Relaxed structures: Al3Ta on amorphous SiO2

The learned potential PET-MAD made the oxide and the electrode by melting and quenching. DFT then relaxed the atoms toward forces of 0.1 eV/Å.

A periodic stack of oxide and electrode (Al53O68Si34Ta18), relaxed in r2SCAN:
173
Lattice="10.5 0 0 0 10.5 0 0 0 26.2982" pbc="T T T"
Si 5.685 1.49 0.072
Si 2.543 7.715 0.17
O 6.814 8.101 0.216
O 2.071 6.165 0.308
O 4.256 2.156 0.368
Si 5.347 8.847 0.372
O 9.306 9.233 0.401
O 8.597 3.596 0.621
Si 3.065 2.963 1.096
Si 8.194 8.303 1.09
O 6.744 1.797 1.243
O 2.14 8.691 1.402
O 8.979 6.952 1.597
Si 8.101 2.5 1.781
O 2.065 2.001 1.912
O 4.985 8.998 1.93
O 9.2 1.338 2.118
O 3.707 4.035 2.138
O 7.654 9.033 2.416
Si 1.871 9.265 2.92
O 0.292 9.758 2.915
Si 6.147 9.157 3.003
Si 9.28 6.566 3.14
O 7.712 3.157 3.225
Si 9.867 0.536 3.394
O 2.646 0.101 3.485
Si 2.019 1.624 3.49
O 10.482 5.498 3.591
O 6.124 0.103 3.692
Si 3.825 4.016 3.765
O 7.9 6.071 3.838
O 2.462 8.044 3.831
O 0.485 1.555 4.03
O 5.889 7.932 3.991
O 5.308 3.59 4.217
O 9.916 7.684 4.207
O 2.83 2.805 4.276
O 3.511 5.523 4.303
O 8.687 0.152 4.476
Si 6.819 3.182 4.598
Si 3.014 6.957 4.909
Si 7.117 0.25 4.979
Si 0.124 6.409 5.013
O 6.877 1.78 5.443
Si 7.879 5.799 5.458
O 7.389 4.278 5.645
Si 5.837 8.011 5.597
O 1.588 6.568 5.673
O 4.226 7.622 5.832
O 6.537 9.503 5.936
O 9.427 5.911 6.024
O 6.83 6.843 6.146
Al 10.361 10.038 7.23
Al 1.661 1.136 8.163
Al 9.558 1.758 8.715
Al 8.255 9.831 8.766
Al 2.437 3.667 8.909
Al 10.174 7.569 8.947
Al 10.232 4.577 9.051
Al 2.066 6.353 9.105
Al 4.048 1.367 9.2
Al 6.64 1.882 9.281
Al 4.72 7.114 9.317
Al 7.411 7.408 9.337
Al 3.023 9.22 9.281
Al 7.097 4.844 9.496
Ta 5.802 9.655 9.837
Al 0.288 10.017 9.867
Al 0.819 2.375 10.661
Ta 8.666 3.175 10.919
Al 7.772 0.576 11.198
Al 9.086 5.956 11.22
Al 2.323 0.227 11.385
Al 3.421 3.114 11.353
Ta 1.189 4.879 11.443
Al 3.623 5.904 11.424
Ta 1.303 7.797 11.409
Ta 9.033 8.642 11.505
Ta 6.196 6.584 11.732
Al 4.1 8.582 11.72
Al 6.035 3.641 11.818
Ta 4.985 0.91 11.914
Ta 10.176 0.656 12.329
Al 6.552 9.187 12.392
Al 10.167 3.363 13.286
Ta 2.039 2.001 13.445
Al 7.839 4.764 13.367
Ta 7.758 2.064 13.546
Ta 10.381 6.155 13.679
Al 7.968 7.427 13.741
Al 2.372 4.668 13.755
Ta 2.831 7.226 13.808
Al 0.405 8.885 13.772
Al 5.062 5.409 13.914
Ta 3.221 10.112 13.862
Al 4.595 2.542 14.027
Al 8.449 9.996 14.12
Al 5.326 8.072 14.36
Al 5.912 0.222 14.477
Ta 10.446 1.1 15.013
Al 6.494 3.562 15.481
Al 1.088 3.434 15.646
Ta 9.098 4.297 15.747
Ta 1.287 6.11 15.991
Al 6.774 6.148 15.952
Al 1.744 9.069 16.045
Al 2.698 1.364 16.063
Ta 3.682 4.264 16.088
Al 9.355 7.167 16.106
Ta 7.727 1.094 16.364
Al 7.296 8.841 16.379
Al 3.928 7.167 16.546
Al 4.598 9.844 16.646
Al 9.727 9.811 17.107
Al 5.141 2.075 17.196
Al 10.102 2.206 17.536
Al 7.604 3.361 17.907
Al 0.625 7.834 18.112
Al 1.892 3.504 18.178
Al 5.329 4.965 18.178
Al 10.273 5.175 18.153
Al 7.875 6.029 18.313
Al 2.511 5.984 18.575
O 3.634 9.919 20.125
O 3.649 2.272 20.309
O 5.004 4.753 20.307
O 8.157 0.621 20.446
O 5.359 7.539 20.5
O 10.254 9.302 20.636
Si 3.247 0.81 20.934
O 6.117 2.477 20.937
Si 4.814 9.049 20.88
O 5.909 10.261 20.955
O 1.642 0.776 21.075
Si 4.712 3.272 21.062
Si 6.826 1.072 21.27
Si 5.258 6.105 21.305
Si 8.911 9.976 21.314
Si 0.684 10.155 21.71
O 7.842 8.931 21.961
O 6.534 5.595 22.232
O 3.96 6.142 22.28
O 9.851 0.287 22.424
O 4.001 0.827 22.403
O 4.234 8.778 22.377
O 4.157 3.621 22.55
O 7.383 1.303 22.787
O 1.487 9.252 22.766
Si 3.87 4.989 23.428
Si 4.398 10.05 23.36
Si 7.237 8.835 23.484
O 5.982 9.882 23.778
Si 6.592 5.832 23.891
O 6.576 7.439 23.879
O 2.446 5.061 24.187
Si 7.719 1.834 24.273
O 8.709 3.114 24.265
O 8.614 8.986 24.302
Si 1.724 9.496 24.348
O 5.165 5.215 24.419
O 3.235 10.119 24.503
O 7.82 5.355 24.863
O 6.285 2.12 24.991
O 0.469 10.331 24.956
O 1.725 8.102 25.125
O 8.507 0.819 25.26
Si 9.41 9.995 25.28
Si 8.925 4.244 25.421
O 10.461 4.846 25.399
Si 1.597 4.961 25.597
O 4.138 7.928 26.1
O 5.477 10.391 26.202
O 2.131 3.609 26.265

A periodic stack of oxide and electrode (Al53O68Si34Ta18), relaxed in r2SCAN:
173
Lattice="10.5 0 0 0 10.5 0 0 0 27.1322" pbc="T T T"
O 1.943 5.984 0.134
O 4.12 0.116 0.21
O 3.205 3.674 0.74
O 5.782 8.679 0.97
Si 7.179 7.891 1.092
O 0.042 7.643 1.162
Si 1.017 6.378 1.406
O 8.337 8.957 1.45
Si 4.739 9.811 1.439
O 0.173 5.012 1.68
O 2.228 1.431 2.024
O 0.081 10.184 2.047
Si 9.805 8.762 2.091
O 3.487 8.996 2.08
Si 2.974 2.895 2.161
O 7.024 6.725 2.244
O 5.482 0.414 2.373
O 10.421 2.38 2.542
Si 0.791 0.992 2.69
O 1.929 6.874 2.669
Si 0.399 3.909 2.852
O 4.351 2.666 2.975
O 4.47 6.677 2.997
O 2.007 3.813 3.089
Si 3.231 7.733 3.058
Si 5.973 7.057 3.428
Si 5.102 1.377 3.607
O 9.584 8.178 3.596
O 6.099 8.69 3.74
O 10.186 4.592 4.099
O 1.07 0.514 4.237
O 6.374 1.956 4.456
O 3.117 8.423 4.526
O 4.166 0.501 4.599
O 9.101 2.031 4.826
O 6.294 6.715 5.008
O 7.781 4.228 5.176
Si 9.373 8.067 5.202
Si 7.603 2.586 5.256
Si 6.402 8.351 5.339
Si 9.279 4.877 5.376
Si 3.775 9.641 5.379
O 9.358 6.479 5.641
O 7.94 8.714 5.697
Si 0.907 10.384 5.717
O 0.071 8.995 5.809
O 5.141 9.063 6.103
O 2.459 10.111 6.319
Si 9.584 2.166 6.425
O 10.026 3.838 6.534
O 0.192 1.021 6.651
O 7.961 2.129 6.849
Al 0.425 4.448 8.229
Al 2.973 0.152 8.38
Al 4.815 2.26 8.64
Al 3.035 5.27 8.603
Al 5.792 4.933 8.753
Al 0.75 6.946 8.835
Al 2.088 2.573 9.03
Al 6.707 7.647 9.08
Al 5.507 10.07 9.186
Al 3.207 8.026 9.343
Al 7.419 2.746 9.437
Al 8.569 5.27 9.379
Al 9.36 8.64 9.611
Al 0.766 0.186 10.106
Al 10.124 2.689 10.156
Al 8.179 0.401 10.745
Al 3.984 3.891 10.808
Al 1.358 4.906 10.867
Al 4.911 6.768 10.929
Al 3.386 10.201 11.052
Ta 5.673 1.462 11.256
Al 1.152 7.848 11.343
Al 7.76 6.838 11.436
Al 6.396 4.417 11.498
Ta 2.209 2.155 11.867
Al 5.748 9.216 11.952
Al 9.435 9.048 12.419
Al 7.913 2.746 12.566
Al 10.083 1.125 12.69
Al 10.13 6.206 12.708
Ta 3.406 7.997 12.85
Al 0.114 3.704 12.983
Al 1.559 10.088 13.033
Ta 4.707 2.911 13.32
Al 4.024 0.38 13.458
Al 2.545 4.774 13.515
Al 5.042 5.782 13.476
Ta 7.359 0.388 13.577
Ta 7.873 5.213 13.717
Al 7.438 8.019 13.778
Al 1.022 7.725 14.188
Ta 1.886 2.034 14.546
Al 5.124 8.904 14.658
Ta 9.452 2.366 14.976
Ta 9.876 9.952 15.023
Al 6.755 2.808 15.068
Ta 0.483 5.061 15.427
Ta 3.29 6.838 15.541
Ta 2.554 9.646 15.494
Al 9.088 7.135 15.557
Ta 4.112 4.087 15.764
Ta 6.312 6.52 15.797
Ta 4.829 1.065 16.039
Al 7.238 9.522 15.991
Al 8.376 4.5 16.25
Al 0.72 8.008 16.785
Al 0.53 0.852 16.991
Ta 8.181 1.524 17.082
Al 4.901 8.563 17.215
Al 2.675 2.403 17.313
Ta 10.488 3.41 17.622
Al 2.153 5.138 17.634
Al 5.845 3.079 17.654
Ta 4.849 5.793 17.848
Al 9.047 9.477 17.853
Al 9.925 6.042 18.012
Al 3.17 10.38 18.043
Al 6.377 0.007 18.341
Al 7.251 7.519 18.251
Al 2.74 7.743 18.381
Al 7.451 4.894 18.597
O 0.537 2.979 20.002
O 2.962 1.94 20.696
O 5.419 0.688 20.951
Si 1.368 1.888 20.987
O 0.832 0.365 21.095
O 6.613 5.394 21.137
O 0.506 8.077 21.233
Si 0.178 3.932 21.346
Si 4.372 1.895 21.462
O 9.072 3.959 21.503
O 5.09 3.317 21.561
O 0.746 5.428 21.655
Si 8.031 5.12 21.955
O 8.891 6.483 22.007
Si 0.707 9.52 21.997
Si 10.493 6.797 22.111
O 1.005 2.855 22.276
Si 5.756 4.579 22.304
Si 5.364 0.028 22.471
O 4.68 9.073 22.627
O 4.255 1.186 22.942
O 2.049 9.396 22.905
O 9.857 9.592 22.93
O 7.153 4.441 23.2
O 4.6 5.278 23.159
O 6.734 0.166 23.316
Si 3.388 8.867 23.625
O 0.175 7.263 23.691
O 3.286 7.315 24.069
Si 9.708 8.509 24.158
O 8.254 7.825 24.359
O 0.374 1.458 24.452
Si 4.343 6.159 24.493
Si 6.839 0.301 24.945
O 5.749 6.874 24.893
O 3.698 9.724 24.95
O 8.306 0.881 25.36
O 5.543 1.151 25.444
Si 6.998 7.773 25.379
O 10.092 9.453 25.442
Si 9.912 0.591 25.495
O 2.839 1.585 25.644
O 3.739 5.17 25.64
O 6.603 9.329 25.574
Si 1.301 2.071 25.694
Si 4.057 0.543 25.805
O 1.456 3.681 25.926
Si 2.595 4.614 26.665
O 0.255 1.287 26.759
O 7.478 7.182 26.808

A periodic stack of oxide and electrode (Al53O68Si34Ta18), relaxed in r2SCAN:
173
Lattice="10.5 0 0 0 10.5 0 0 0 27.443" pbc="T T T"
Si 2.555 5.922 0.237
O 0.257 2.706 0.349
Si 1.242 10.17 0.346
Si 10.418 7.323 0.64
O 1.016 6.13 0.735
O 0.673 8.73 0.73
O 3.379 5.046 1.349
O 5.947 8.751 1.44
Si 3.381 3.416 1.467
O 1.149 0.624 1.654
Si 0.733 2.187 1.819
O 9.364 7.351 1.864
O 4.669 2.728 2.139
O 2.044 3.007 2.301
O 6.513 0.745 2.445
Si 6.382 9.623 2.726
O 10.048 2.372 2.918
Si 5.728 2.018 3.117
Si 9.003 7.9 3.328
O 7.842 9.061 3.276
O 6.612 3.249 3.704
O 5.064 9.442 3.7
O 8.384 6.639 4.118
O 10.436 8.2 4.138
O 2.602 0.481 4.34
O 5.016 1.357 4.425
Si 9.882 2.834 4.462
O 9.991 4.465 4.541
Si 4.173 10.472 4.596
O 4.087 4.83 4.762
O 1.997 6.462 5.048
O 8.453 2.448 5.174
Si 7.117 3.434 5.244
Si 9.037 5.618 5.167
O 0.609 2.15 5.257
Si 0.771 7.513 5.375
Si 1.997 1.417 5.55
O 7.714 4.873 5.738
Si 3.395 5.976 5.728
O 3.16 2.472 5.91
Si 4.178 3.684 5.947
O 3.983 9.798 6.043
O 10.057 6.58 6.115
O 5.745 3.295 6.174
O 1.485 8.581 6.329
O 4.328 7.06 6.418
O 1.804 0.506 6.904
O 3.336 4.761 6.977
Si 2.682 9.524 7.046
Al 4.622 7.179 8.181
Al 7.914 2.742 8.251
Al 10.373 6.394 8.326
Al 0.047 3.721 8.558
Al 2.52 5.046 8.731
Al 1.349 0.524 8.961
Al 9.541 9.495 9.172
Al 6.608 0.721 9.318
Al 3.799 9.433 9.272
Al 8.366 4.989 9.355
Al 6.812 8.558 9.55
Al 4.028 1.637 9.761
Al 9.487 1.556 9.825
Al 1.272 8.331 10.088
Al 6.196 5.943 10.288
Ta 1.662 2.823 10.423
Ta 9.053 7.254 10.548
Ta 3.608 6.968 10.568
Al 4.161 4.084 10.798
Al 1.009 5.839 10.77
Ta 6.906 3.183 10.864
Ta 9.734 3.815 11.497
Ta 2.642 10.18 11.631
Ta 8.208 10.248 11.572
Al 5.677 0.874 11.822
Al 0.22 1.07 12.021
Al 7.015 7.77 12.147
Al 4.8 8.8 12.261
Al 10.471 8.855 12.356
Al 2.942 2.147 12.616
Al 7.754 5.288 12.553
Ta 2.288 4.743 12.843
Ta 4.956 5.79 12.824
Ta 2.468 7.647 13.009
Al 10.291 6.165 13.059
Al 8.062 2.326 13.258
Al 5.442 3.039 13.269
Al 6.808 10.076 13.876
Ta 4.246 0.3 14.062
Al 0.277 2.932 14.054
Ta 9.424 0.125 14.269
Al 1.62 0.413 14.341
Ta 8.426 7.757 14.405
Ta 5.538 7.776 14.725
Al 0.5 8.344 14.984
Ta 3.282 3.336 15.062
Ta 8.684 4.75 15.147
Al 3.463 6.049 15.089
Al 0.997 5.196 15.274
Al 5.782 4.745 15.424
Al 3.076 8.86 15.536
Ta 6.422 1.814 15.568
Al 9.114 2.11 16.124
Ta 8.053 9.776 16.319
Al 3.226 1.005 16.522
Al 5.379 9.881 16.559
Al 1.086 2.743 16.844
Al 7.175 6.82 16.837
Al 0.296 10.445 16.946
Al 1.591 7.276 17.346
Al 2.783 4.909 17.439
Al 4.373 7.452 17.387
Al 9.568 7.811 17.358
Al 4.744 3.083 17.456
Al 7.399 4.009 17.49
Al 10.158 5.087 17.563
Al 7.138 1.367 18.25
Al 2.665 9.536 18.326
Al 5.443 5.518 18.632
Al 4.656 0.707 18.892
O 8.57 1.092 19.232
Al 5.975 3.36 19.805
O 9.838 3.019 20.621
Si 9.168 1.499 20.651
O 10.312 0.419 21.105
O 0.104 8.177 21.217
O 0.52 5.418 21.368
O 5.402 0.777 21.78
O 7.991 1.551 21.781
Si 6.441 2.091 21.845
Si 10.275 4.008 21.809
Si 10.35 9.593 22.025
Si 0.565 6.884 22.106
O 2.034 7.271 22.724
O 8.886 9.494 22.693
O 0.738 3.14 22.809
O 9.009 4.479 22.756
O 3.711 9.374 22.761
Si 4.975 10.341 23.04
O 1.073 9.666 23.121
O 9.996 6.818 23.341
O 6.276 2.662 23.386
Si 2.377 8.719 23.414
O 6.282 9.447 23.406
Si 7.827 9.553 23.884
Si 9.408 5.461 23.999
O 4.57 0.872 24.247
Si 0.648 3.271 24.418
O 8.01 0.414 24.742
Si 5.397 2.222 24.664
O 0.167 4.779 24.775
O 8.118 8.331 24.869
O 8.203 5.762 25.032
O 2.646 8.523 25.012
O 10.067 2.317 25.134
O 2.046 2.868 25.077
O 4.507 3.489 25.121
Si 8.204 7.133 25.907
O 6.22 1.825 26.004
Si 3.155 3.585 25.979
Si 7.455 0.823 26.206
O 2.695 5.103 26.287
O 4.945 8.873 26.343
Si 3.354 8.676 26.458
O 0.342 0.337 26.629
Si 10.078 1.765 26.641
O 9.602 7.178 26.713
O 6.97 7.292 26.943
O 7.169 9.974 27.03
O 8.549 1.599 27.09
Si 6.234 8.698 27.295
O 2.749 9.957 27.25
O 3.3 2.818 27.403
O 3.173 7.375 27.408

A periodic stack of oxide and electrode (Al53O68Si34Ta18), relaxed in r2SCAN:
173
Lattice="10.5 0 0 0 10.5 0 0 0 26.6585" pbc="T T T"
Si 1.207 2.088 0.126
O 3.303 8.551 0.237
Si 7.162 3.834 0.253
O 5.871 4.793 0.367
O 10.267 2.508 0.754
O 8.475 4.499 0.919
Si 4.395 5.204 0.875
O 8.127 8.833 1.006
O 6.905 2.465 1.073
O 2.317 2.051 1.263
O 0.508 4.962 1.369
Si 9.827 3.862 1.525
O 4.385 6.622 1.672
Si 3.271 7.803 1.692
O 3.828 4.087 1.881
O 1.806 7.184 1.958
O 4.713 1.597 2.127
Si 3.433 2.578 2.289
O 9.678 7.034 2.288
Si 8.955 8.475 2.336
Si 0.592 6.235 2.372
Si 6.225 2.04 2.473
O 10.12 9.537 2.664
O 3.552 8.852 2.872
O 9.651 3.603 3.124
O 7.138 0.904 3.183
O 6.087 3.279 3.549
O 7.842 8.591 3.521
O 0.871 1.063 3.631
O 2.916 2.596 3.821
O 7.172 6.073 3.815
O 0.752 5.576 3.858
Si 0.016 10.266 4.049
Si 6.894 7.603 4.327
Si 10.379 4.308 4.406
Si 4.101 9.05 4.377
O 4.524 0.098 4.537
O 5.395 8.058 4.52
Si 7.749 0.852 4.704
Si 1.713 1.956 4.697
O 9.187 0.239 4.805
Si 6.362 3.141 5.149
O 0.753 9.357 5.143
O 0.779 3.218 5.194
O 7.794 2.382 5.257
O 9.207 4.952 5.348
Si 7.743 5.57 5.276
O 3.09 8.78 5.595
O 6.76 0.054 5.701
O 6.586 4.589 5.848
O 7.598 7.174 5.84
Si 5.226 0.599 5.924
O 2.142 0.937 5.889
O 5.243 2.24 5.881
Si 1.919 9.782 6.267
O 4.59 10.484 7.222
Al 8.165 7.983 7.51
Al 10.492 7.423 8.373
Al 9.499 10.405 8.402
Al 6.958 4.358 8.528
Al 4.582 9.602 8.729
Al 9 2.681 8.774
Al 3.113 6.553 8.767
Al 5.762 6.912 8.879
Al 1.485 9.577 8.861
Al 4.477 4.188 9.133
Al 7.252 9.61 9.22
Al 2.104 3.256 9.447
Al 6.336 1.968 9.532
Ta 8.406 6.3 9.677
Al 3.106 0.963 10.262
Ta 0.273 1.449 10.413
Al 10.481 4.483 10.521
Ta 1.143 7.02 10.721
Al 4.039 7.985 10.85
Ta 9.484 8.935 10.88
Al 7.939 3.757 11.002
Ta 5.577 10.46 11.1
Al 3.06 5.1 11.262
Al 6.901 7.932 11.258
Ta 5.831 5.507 11.425
Al 1.728 9.488 11.566
Al 8.128 1.121 11.849
Ta 4.765 2.803 11.8
Al 1.98 2.734 12.302
Ta 8.782 6.035 12.331
Al 3.508 0.595 12.908
Ta 9.848 3.123 12.886
Al 0.828 5.368 13.004
Ta 10.495 0.392 13.078
Ta 2.812 7.138 13.082
Al 0.093 8.088 13.195
Al 5.144 8.81 13.246
Ta 8.008 9.248 13.322
Ta 6.933 3.601 13.532
Al 6.121 0.861 13.649
Al 4.392 5.007 13.676
Al 6.656 6.572 14.04
Al 2.064 9.479 14.322
Al 4.257 2.655 14.663
Ta 8.417 1.47 14.863
Al 2.063 4.399 15.072
Ta 9.304 4.556 15.071
Al 8.905 7.313 15.123
Al 0.658 1.985 15.184
Al 4.133 7.671 15.336
Ta 1.289 7.071 15.491
Al 4.183 10.493 15.469
Ta 10.156 9.695 15.559
Ta 6.668 9.281 15.667
Al 6.833 3.909 16.203
Al 6.104 1.441 16.549
Al 5.907 6.373 16.947
Al 2.23 9.145 17.086
Al 9.398 2.798 17.279
Al 0.633 5.146 17.427
Al 8.422 0.272 17.516
Al 1.958 2.933 17.509
Al 8.456 5.681 17.485
Al 3.183 6.326 17.458
Al 4.567 3.755 17.631
Al 10.122 7.818 17.622
Al 0.616 0.687 17.738
Al 3.695 0.792 17.97
Al 4.699 8.528 18.022
Al 7.517 8.17 18.179
Al 6.201 10.438 18.844
O 4.795 3.835 19.688
O 7.391 3.076 20.634
O 2.478 2.137 20.781
O 10.197 3.22 20.842
Si 3.582 3.382 20.835
Si 6.002 3.882 20.926
O 2.327 4.439 21.096
O 9 0.973 21.403
Si 8.773 2.582 21.411
Si 1.261 3.168 21.352
O 6.332 5.396 21.386
O 10.382 9.103 21.448
O 8.42 6.987 21.556
O 4.831 3.246 21.919
Si 9.475 7.984 22.266
Si 9.655 10.329 22.327
Si 7.184 6.335 22.405
O 1.083 2.846 22.925
O 8.435 2.962 22.94
O 8.64 9.221 23.01
O 6.349 7.539 23.103
O 10.328 7.091 23.32
O 0.021 0.467 23.547
O 7.776 5.418 23.595
O 2.069 4.936 23.951
Si 8.431 4.046 24.134
Si 1.006 3.759 24.245
O 4.621 9.275 24.434
O 9.984 4.255 24.526
O 2.988 7.274 24.534
Si 5.994 8.338 24.468
Si 0.064 7.46 24.891
O 0.831 8.884 24.925
Si 0.225 10.365 25.055
Si 2.384 5.931 25.167
O 7.094 9.221 25.204
O 7.532 3.519 25.363
Si 3.939 8.185 25.456
O 1.567 3.114 25.597
O 5.353 7.328 25.603
O 9.134 7.626 25.617
O 0.922 6.385 25.721
O 9.311 10.297 25.827
O 1.2 0.676 26.018
Si 8.4 8.997 26.088
O 3.35 5.332 26.297

A periodic stack of oxide and electrode (Al53O68Si34Ta18), relaxed in r2SCAN:
173
Lattice="10.5 0 0 0 10.5 0 0 0 27.3063" pbc="T T T"
O 5.626 4.482 0.029
Si 0.701 6.01 0.209
O 1.248 1.748 0.442
O 4.684 8.05 0.646
O 7.431 9.401 0.615
Si 0.321 3.089 0.664
O 0.899 4.567 0.923
O 0.821 9.66 0.864
O 0.265 7.114 1.312
Si 5.584 5.162 1.487
O 6.904 6.17 1.691
O 4.15 5.847 1.79
O 9.763 2.881 1.889
Si 0.962 8.447 1.937
Si 3.994 7.462 1.982
Si 7.556 9.932 2.103
O 6.397 0.571 2.194
O 2.506 8.033 2.168
O 9.022 0.073 2.372
O 6.072 4.274 2.79
Si 7.256 5.398 3.128
O 7.28 8.774 3.204
O 8.754 4.854 3.337
O 4.818 7.895 3.295
O 0.261 8.934 3.322
Si 9.752 3.581 3.368
Si 6.097 1.387 3.535
Si 10.054 10.38 3.644
O 4.576 1.794 3.667
O 0.727 0.966 3.87
O 7.305 2.354 3.945
O 0.778 3.718 3.911
Si 6.225 7.912 4.088
O 6.867 6.434 4.313
O 9.437 2.566 4.629
O 6.515 0.407 4.846
O 9.04 0.081 4.913
Si 0.895 2.313 4.868
Si 8.213 1.508 5.085
O 2.508 2.292 5.071
Si 3.953 1.724 5.189
O 5.89 8.54 5.559
O 4.106 0.127 5.661
Si 5.608 10.085 5.947
O 4.891 2.578 6.172
O 0.477 2.22 6.438
O 7.921 1.791 6.656
O 6.183 0.019 7.401
Al 4.621 3.04 7.831
Al 0.195 3.059 7.903
Si 6.953 1.431 7.952
Al 8.201 4.436 8.085
Al 5.876 5.387 8.304
Al 2.518 1.537 8.598
Al 8.357 6.969 8.61
Al 2.413 4.284 8.721
Al 3.187 6.838 8.964
Al 2.739 9.399 9.001
Al 0.41 0.269 9.236
Ta 10.441 5.324 9.412
Al 5.868 7.577 9.641
Al 4.7 0.707 9.685
Al 0.299 8.042 9.815
Ta 6.385 2.903 9.932
Al 9.015 3.099 10.1
Al 8.002 0.692 10.378
Ta 1.028 2.647 10.677
Al 7.99 8.544 10.651
Al 4.834 5.417 10.781
Ta 7.663 5.323 10.862
Al 3.741 2.938 10.969
Ta 1.976 5.604 11.188
Ta 2.421 0.383 11.481
Al 4.303 8.799 11.546
Ta 10.175 10.101 11.7
Al 5.839 1.081 11.971
Al 10.164 4.53 12.092
Ta 9.649 7.203 12.219
Al 1.705 8.202 12.328
Ta 8.188 2.495 12.637
Ta 6.363 7.152 12.555
Ta 5.622 3.898 13
Ta 7.917 9.863 13.062
Al 3.731 6.334 13.241
Al 0.608 1.603 13.27
Ta 2.28 3.791 13.255
Al 8.089 5.224 13.502
Al 3.913 1.565 13.592
Al 2.628 9.96 14.142
Ta 0.831 6.235 14.206
Al 5.534 9.097 14.221
Ta 10.461 9.22 14.318
Ta 6.426 1.294 14.509
Al 10.242 3.676 14.677
Al 8.155 7.566 14.68
Al 9.117 1.234 14.97
Ta 5.782 5.995 15.146
Al 7.362 3.674 15.353
Al 4.717 3.142 15.576
Al 2.938 5.18 15.554
Al 3.483 7.844 15.587
Al 2.227 2.077 15.662
Al 7.645 9.861 15.975
Ta 4.432 0.196 16.141
Al 1.71 9.922 16.583
Al 10.209 7.78 16.696
Al 0.016 5.152 16.919
Al 5.822 8.162 16.919
Al 7.836 6.216 17.147
Al 0.005 2.419 17.238
Al 6.762 1.752 17.27
Al 9.817 10.406 17.574
Al 5.782 4.452 17.733
Al 3.992 6.317 17.842
Al 2.364 4.01 17.863
Al 4.016 2.094 18.03
Al 8.361 3.826 18.172
Al 3.514 8.885 18.237
Al 8.024 8.712 18.369
Al 5.745 10.193 18.777
O 8.808 4.106 20.044
O 0.679 5.551 20.402
O 0.783 2.803 20.503
Si 10.401 4.142 20.695
O 1.944 0.385 21.439
O 1.966 8.02 21.457
Si 8.191 4.548 21.609
O 8.137 6.159 21.616
Si 1.389 6.465 21.621
Si 1.048 1.738 21.737
O 9.018 8.599 21.798
O 10.047 1.031 21.91
O 2.507 5.389 22.127
O 6.87 3.855 22.186
O 9.668 4.109 22.194
Si 1.839 9.463 22.285
Si 9.514 10.049 22.443
Si 9.099 7.129 22.522
O 0.145 6.662 22.611
O 1.803 2.788 22.823
O 4.31 3.599 23.01
Si 2.763 4.123 23.145
O 0.407 9.51 23.095
O 8.132 10.402 23.175
Si 5.865 3.322 23.394
O 2.873 9.644 23.512
O 6.215 1.739 23.608
O 8.618 6.839 24.035
Si 7.502 0.948 24.208
O 8.679 2.017 24.575
O 2.517 4.891 24.586
O 6.183 4.086 24.768
O 1.941 7.655 24.81
Si 2.401 9.231 25.021
Si 2.693 6.309 25.394
O 7.219 0.107 25.561
O 4.261 6.693 25.569
Si 8.813 6.698 25.64
O 1.358 10.28 25.728
O 6.208 8.293 25.847
O 3.729 9.264 25.927
O 8.736 8.265 26.082
Si 8.961 2.198 26.161
Si 6.814 4.283 26.246
O 7.711 5.628 26.17
O 10.204 6.119 26.236
Si 4.715 8.055 26.346
Si 7.44 9.196 26.35
O 10.107 3.265 26.51
O 9.583 0.776 26.745
O 7.594 2.916 26.71
O 2.179 6.244 26.918
Si 0.649 0.35 27.101
